Relaxed structures: Im-3m Fe(110) on I-43d Y2C3(110)

8 cells of Fe(110) on 1 of Y2C3(110), with [1-1-2] along [1-1-1]; the film is strained by +1.8% and +1.8% in the plane and −2.0% along its normal. The learned potential PET-MAD placed the film on the substrate, for up to three pairs of terminations. DFT then relaxed up to 6 Å on each side of the interface, with the rest of the substrate held and the rest of the film rigid, and the same atoms of each slab alone.

The interface (24 C, 48 Fe and 16 Y atoms), relaxed in r2SCAN+rVV10:
88
Lattice="7.1192 0 0 -2.3731 6.7121 0 0 0 35.84" pbc="T T F"
Y 0.083 4.449 6.933
Y 1.339 1.01 7.004
C 1.065 6.694 7.296
Y 4.994 1.957 7.612
C -1.828 5.644 7.814
C 1.925 5.902 7.899
C 4.89 4.399 8.01
C 0.376 2.728 8.411
Y 2.566 3.736 9.17
C 0.853 1.822 9.345
Y 4.049 6.638 9.749
Y 2.843 0.106 9.802
C 4.508 1.893 9.865
Y -0.946 3.665 10.315
C 3.726 2.292 10.91
C 2.184 5.555 11.084
C 1.444 4.449 11.238
C -1.387 6.011 11.388
Y 1.425 2.015 12.015
C -2.165 6.565 12.343
Y 4.965 1.06 12.543
C -0.936 3.119 12.713
Y 3.686 4.35 12.704
Y 0.09 5.247 13.268
C -0.394 2.599 13.829
C 3.174 2.228 14.044
C 2.296 1.28 14.338
C 2.478 6.14 14.282
Y 0.15 0.327 14.761
C 2.128 5.002 14.825
Y 5.124 2.729 15.64
Y 1.204 3.121 15.819
C -0.965 5.061 15.833
Y 3.246 0.047 16.376
Y 3.731 4.965 16.731
C -0.507 1.609 17.221
C -0.872 4.975 17.211
C 5.804 0.502 17.322
C 3.325 2.465 17.273
C 2.099 2.041 17.792
Fe 0.418 0.146 18.759
Fe 5.096 1.868 18.784
Fe 0.448 2.596 18.77
Fe 0.415 5.141 18.799
Fe 5.261 4.351 18.921
Fe 2.779 3.575 18.979
Fe 2.714 6.095 18.967
Fe 2.826 0.934 19.121
Fe 6.357 0.984 20.849
Fe 1.585 1.843 20.943
Fe 4.006 2.659 20.914
Fe -0.75 3.485 20.864
Fe 1.592 4.354 20.897
Fe 3.987 5.18 20.892
Fe -0.775 6.018 20.894
Fe 3.993 0.128 20.974
Fe 0.418 0.145 22.88
Fe 2.787 0.987 22.909
Fe 5.175 1.809 22.884
Fe 0.41 2.667 22.891
Fe 2.794 3.501 22.89
Fe 5.174 4.335 22.875
Fe 0.418 5.179 22.887
Fe 2.811 6.001 22.904
Fe 3.981 0.141 24.869
Fe 6.354 0.98 24.869
Fe 1.608 1.819 24.869
Fe 3.981 2.658 24.869
Fe -0.765 3.497 24.869
Fe 1.608 4.336 24.869
Fe 3.981 5.175 24.869
Fe -0.765 6.014 24.869
Fe 0.421 0.141 26.848
Fe 2.794 0.98 26.848
Fe 5.167 1.819 26.848
Fe 0.421 2.658 26.848
Fe 2.794 3.497 26.848
Fe 5.167 4.336 26.848
Fe 0.421 5.175 26.848
Fe 2.794 6.014 26.848
Fe 3.981 0.141 28.827
Fe 6.354 0.98 28.827
Fe 1.608 1.819 28.827
Fe 3.981 2.658 28.827
Fe -0.765 3.497 28.827
Fe 1.608 4.336 28.827
Fe 3.981 5.175 28.827
Fe -0.765 6.014 28.827

The slab of I-43d Y2C3(110) alone (24 C and 16 Y atoms), relaxed in r2SCAN+rVV10:
40
Lattice="7.1192 0 0 -2.3731 6.7121 0 0 0 24" pbc="T T F"
Y 1.339 1.01 6.628
Y 0.083 4.449 6.558
C 1.065 6.694 6.92
Y 4.994 1.957 7.237
C -1.828 5.644 7.439
C 1.925 5.902 7.523
C 4.89 4.399 7.634
C 0.376 2.728 8.035
Y 2.566 3.736 8.795
C 0.853 1.822 8.97
Y 2.843 0.106 9.427
Y 4.049 6.638 9.374
C 4.508 1.893 9.489
Y -0.946 3.665 9.939
C 3.726 2.292 10.535
C 2.184 5.555 10.709
C 1.444 4.449 10.863
C -1.387 6.011 11.013
Y 1.425 2.015 11.639
C -2.165 6.565 11.968
Y 3.778 4.384 12.205
Y 4.957 1.05 12.272
C -1.007 3.231 12.489
Y 0.268 5.328 12.809
C -0.253 2.667 13.434
C 2.497 1.233 13.772
C 3.445 2.186 13.892
C 2.636 5.643 14.017
Y 0.227 0.341 14.417
Y 5.162 3.328 15.177
C -0.277 5.18 15.193
C 3.207 5.378 15.222
Y 1.656 3.312 15.257
Y 3.7 0.316 15.744
C -0.993 5.489 16.232
C -0.128 1.912 16.398
C 5.896 1.278 16.535
C 3.217 2.341 16.991
Y 4.117 5.747 17.36
C 3.439 3.49 17.459

The strained slab of Im-3m Fe(110) alone (48 Fe atoms), relaxed in r2SCAN+rVV10:
48
Lattice="7.1192 0 0 -2.3731 6.7121 0 0 0 23.04" pbc="T T F"
Fe 0.464 0.136 6.587
Fe 2.837 0.975 6.587
Fe 5.211 1.814 6.587
Fe 0.464 2.653 6.587
Fe 2.837 3.492 6.587
Fe 5.211 4.331 6.587
Fe 0.464 5.17 6.587
Fe 2.837 6.009 6.587
Fe 4.024 0.136 8.539
Fe 6.397 0.975 8.539
Fe 1.651 1.814 8.539
Fe 4.024 2.653 8.539
Fe -0.722 3.492 8.539
Fe 1.651 4.331 8.539
Fe 4.024 5.17 8.539
Fe -0.722 6.009 8.539
Fe 0.464 0.136 10.53
Fe 2.837 0.975 10.53
Fe 5.21 1.814 10.53
Fe 0.464 2.653 10.53
Fe 2.837 3.492 10.53
Fe 5.21 4.331 10.53
Fe 0.464 5.17 10.53
Fe 2.837 6.009 10.53
Fe 4.024 0.136 12.509
Fe 6.397 0.975 12.509
Fe 1.651 1.814 12.509
Fe 4.024 2.653 12.509
Fe -0.722 3.492 12.509
Fe 1.651 4.331 12.509
Fe 4.024 5.17 12.509
Fe -0.722 6.009 12.509
Fe 0.464 0.136 14.488
Fe 2.837 0.975 14.488
Fe 5.21 1.814 14.488
Fe 0.464 2.653 14.488
Fe 2.837 3.492 14.488
Fe 5.21 4.331 14.488
Fe 0.464 5.17 14.488
Fe 2.837 6.009 14.488
Fe 4.024 0.136 16.467
Fe 6.397 0.975 16.467
Fe 1.651 1.814 16.467
Fe 4.024 2.653 16.467
Fe -0.722 3.492 16.467
Fe 1.651 4.331 16.467
Fe 4.024 5.17 16.467
Fe -0.722 6.009 16.467

The interface (24 C, 48 Fe and 16 Y atoms), relaxed in r2SCAN+rVV10:
88
Lattice="7.1192 0 0 -2.3731 6.7121 0 0 0 38.4" pbc="T T F"
Y 1.27 3.128 7.487
C 0.027 5.132 7.697
Y 3.93 0.51 8.127
C -0.645 6.01 8.34
C -0.48 2.093 8.693
C 6.296 0.867 8.912
C 3.136 2.485 8.96
C 2.327 3.308 9.675
Y 3.783 5.298 9.685
Y 1.377 0.954 10.216
Y 0.253 4.392 10.244
C 1.558 6.521 10.375
Y 4.985 2.061 10.859
C 2.133 5.933 11.442
C -1.503 5.639 11.512
C 4.994 4.436 11.603
C 0.22 2.373 11.907
Y 2.583 3.714 12.553
C 0.978 1.825 12.854
Y 2.845 0 13.11
Y 6.404 0 13.11
C 4.451 1.833 13.256
Y -0.986 3.652 13.679
C 3.829 2.355 14.348
C 2.225 5.498 14.516
C -1.455 5.921 14.85
C 1.518 4.455 14.891
Y 1.355 2.032 15.439
C -2.285 6.643 15.582
Y 3.955 4.327 15.93
Y 4.903 0.825 15.951
C 6.024 3.066 16.605
C 2.723 1.284 17.318
C -0.427 2.248 17.39
C 3.044 0.09 17.709
Y 1.096 4.466 18.239
C 3.575 4.863 18.195
Y 0.453 0.165 18.29
Y 4.479 2.593 18.733
C 3.466 4.908 19.565
Fe 2.426 1.037 20.91
Fe 0.088 2.694 20.892
Fe 2.42 6.043 20.884
Fe 2.467 3.566 20.962
Fe 4.829 4.393 20.986
Fe 0.031 5.208 20.982
Fe 0.021 0.172 21.093
Fe 4.831 1.82 21.213
Fe 3.638 0.161 22.931
Fe 1.253 1.859 22.942
Fe 6.023 1.004 23.043
Fe 3.593 2.706 23.013
Fe -1.122 3.533 22.957
Fe 1.25 4.361 22.956
Fe 3.615 5.21 22.985
Fe -1.104 6.049 22.986
Fe 0.075 0.159 24.984
Fe 2.437 1.007 24.953
Fe 4.803 1.85 24.976
Fe 0.066 2.682 24.958
Fe 2.427 3.531 24.967
Fe 4.814 4.361 24.964
Fe 0.069 5.198 24.953
Fe 2.43 6.045 24.962
Fe 3.62 0.163 26.942
Fe 5.993 1.002 26.942
Fe 1.247 1.841 26.942
Fe 3.62 2.68 26.942
Fe -1.126 3.519 26.942
Fe 1.247 4.358 26.942
Fe 3.62 5.197 26.942
Fe -1.126 6.036 26.942
Fe 0.06 0.163 28.921
Fe 2.434 1.002 28.921
Fe 4.806 1.841 28.921
Fe 0.06 2.68 28.921
Fe 2.433 3.519 28.921
Fe 4.806 4.358 28.921
Fe 0.06 5.197 28.921
Fe 2.434 6.036 28.921
Fe 3.62 0.163 30.899
Fe 5.993 1.002 30.899
Fe 1.247 1.841 30.899
Fe 3.62 2.68 30.899
Fe -1.126 3.519 30.899
Fe 1.247 4.358 30.899
Fe 3.62 5.197 30.899
Fe -1.126 6.036 30.899

The slab of I-43d Y2C3(110) alone (24 C and 16 Y atoms), relaxed in r2SCAN+rVV10:
40
Lattice="7.1192 0 0 -2.3731 6.7121 0 0 0 25.6" pbc="T T F"
Y 1.27 3.128 7.177
C 0.027 5.132 7.387
Y 3.93 0.51 7.817
C -0.645 6.01 8.03
C -0.48 2.093 8.383
C 6.296 0.867 8.602
C 3.136 2.485 8.65
C 2.327 3.308 9.364
Y 3.783 5.298 9.374
Y 1.377 0.954 9.906
Y 0.253 4.392 9.933
C 1.558 6.521 10.065
Y 4.985 2.061 10.549
C 2.133 5.933 11.132
C -1.503 5.639 11.201
C 4.994 4.436 11.293
C 0.22 2.373 11.597
Y 2.583 3.714 12.243
C 0.978 1.825 12.544
Y 2.845 0 12.799
Y 6.404 0 12.799
C 4.451 1.861 12.956
Y -0.979 3.694 13.33
C 3.854 2.459 13.997
C 1.459 4.421 14.389
C 2.051 5.644 14.356
C -1.476 5.856 14.43
Y 1.354 2.053 15.109
C -2.088 6.541 15.425
Y 3.801 4.379 15.608
Y 4.935 0.991 15.672
Y 0.189 5.346 16.221
C -1.116 3.301 16.259
C -0.472 2.396 17.028
C 2.639 0.946 17.053
C 3.202 2.076 17.286
C 2.776 6.008 17.473
Y 0.295 0.389 17.822
C 3.434 5.088 18.077
Y 4.86 3.252 18.472

The interface (24 C, 48 Fe and 16 Y atoms), relaxed in r2SCAN+rVV10:
88
Lattice="7.1192 0 0 -2.3731 6.7121 0 0 0 38.4" pbc="T T F"
C -0.204 6.051 7.539
Y 4.044 0.782 7.665
C -1.228 5.475 7.989
C 6.334 0.905 8.519
C -0.558 2.155 8.644
C 3.088 2.617 8.725
Y 3.842 5.229 9.266
Y 1.406 0.931 9.795
Y 0.207 4.308 9.757
C 1.629 6.524 9.801
C 2.651 3.109 9.85
Y 4.95 2.066 10.595
C 2.087 6.022 10.961
C -1.445 5.675 11.105
C 5.076 4.46 11.241
C 0.304 2.459 11.535
Y 2.578 3.734 12.184
C 0.958 1.819 12.493
Y 2.845 0 12.761
Y 6.404 0 12.761
C 4.538 1.825 13.016
Y -0.93 3.702 13.354
C 3.725 2.308 13.965
C 1.298 4.595 14.101
C 2.156 5.612 14.282
C -1.452 6.022 14.458
Y 1.401 1.948 15.089
C -2.091 6.53 15.547
Y 4.993 1.018 15.634
Y 3.821 4.382 15.603
C -0.938 3.162 15.876
Y 0.246 5.392 16.223
C -0.094 2.831 16.904
C 2.804 1.062 16.998
C 3.405 2.223 17.131
C 2.794 5.448 17.593
Y 0.119 0.219 18.014
Y 5.158 3.435 18.42
Y 1.692 3.222 18.464
C 2.999 5.393 18.907
Fe 3.503 5.009 20.645
Fe 3.445 0.019 20.657
Fe 5.89 0.807 20.781
Fe -1.239 5.784 20.769
Fe 1.115 1.616 20.871
Fe 3.527 2.514 20.908
Fe -1.15 3.264 20.984
Fe 1.16 4.198 21.003
Fe 2.342 0.777 22.794
Fe 4.714 1.611 22.82
Fe 4.679 4.155 22.81
Fe -0.069 4.998 22.849
Fe 2.325 5.831 22.765
Fe 4.698 6.648 22.788
Fe -0.029 2.448 22.87
Fe 2.334 3.3 22.859
Fe 5.893 0.773 24.796
Fe 1.158 1.606 24.823
Fe 3.521 2.45 24.817
Fe 5.876 3.302 24.818
Fe 1.136 4.135 24.82
Fe 3.507 4.976 24.793
Fe -1.242 5.818 24.81
Fe 1.144 6.646 24.795
Fe 2.326 0.775 26.787
Fe 4.699 1.614 26.787
Fe -0.047 2.453 26.787
Fe 2.326 3.292 26.787
Fe 4.699 4.131 26.787
Fe -0.047 4.97 26.787
Fe 2.326 5.809 26.787
Fe 4.699 6.648 26.787
Fe 5.885 0.775 28.765
Fe 1.139 1.614 28.765
Fe 3.512 2.453 28.765
Fe 5.885 3.292 28.765
Fe 1.139 4.131 28.765
Fe 3.512 4.97 28.765
Fe -1.234 5.809 28.765
Fe 1.139 6.648 28.765
Fe 2.326 0.775 30.744
Fe 4.699 1.614 30.744
Fe -0.047 2.453 30.744
Fe 2.326 3.292 30.744
Fe 4.699 4.131 30.744
Fe -0.047 4.97 30.744
Fe 2.326 5.809 30.744
Fe 4.699 6.648 30.744

The slab of I-43d Y2C3(110) alone (24 C and 16 Y atoms), relaxed in r2SCAN+rVV10:
40
Lattice="7.1192 0 0 -2.3731 6.7121 0 0 0 24" pbc="T T F"
C -0.204 6.051 6.569
Y 4.044 0.782 6.695
C -1.228 5.475 7.019
C 6.334 0.905 7.549
C -0.558 2.155 7.674
C 3.088 2.617 7.755
Y 3.842 5.229 8.296
Y 1.406 0.931 8.825
Y 0.207 4.308 8.787
C 1.629 6.524 8.831
C 2.651 3.109 8.88
Y 4.95 2.066 9.624
C 2.087 6.022 9.991
C -1.445 5.675 10.135
C 5.076 4.46 10.27
C 0.304 2.459 10.565
Y 2.578 3.734 11.213
C 0.958 1.819 11.523
Y 2.845 0 11.79
Y 6.404 0 11.79
C 4.538 1.825 12.046
Y -0.929 3.693 12.371
C 3.731 2.304 13.021
C 1.289 4.586 13.094
C 2.191 5.564 13.256
C -1.431 6.024 13.469
Y 1.412 1.947 14.107
C -2.139 6.58 14.503
Y 3.9 4.408 14.612
Y 4.952 1.036 14.698
C -0.976 3.169 15.018
Y 0.324 5.364 15.207
C 0.046 2.96 15.936
C 2.615 1.077 16.229
C 2.583 5.428 16.525
C 3.609 1.88 16.596
Y 0.222 0.239 16.856
C 3.573 4.92 17.236
Y 1.798 3.225 17.415
Y 5.316 3.262 17.443
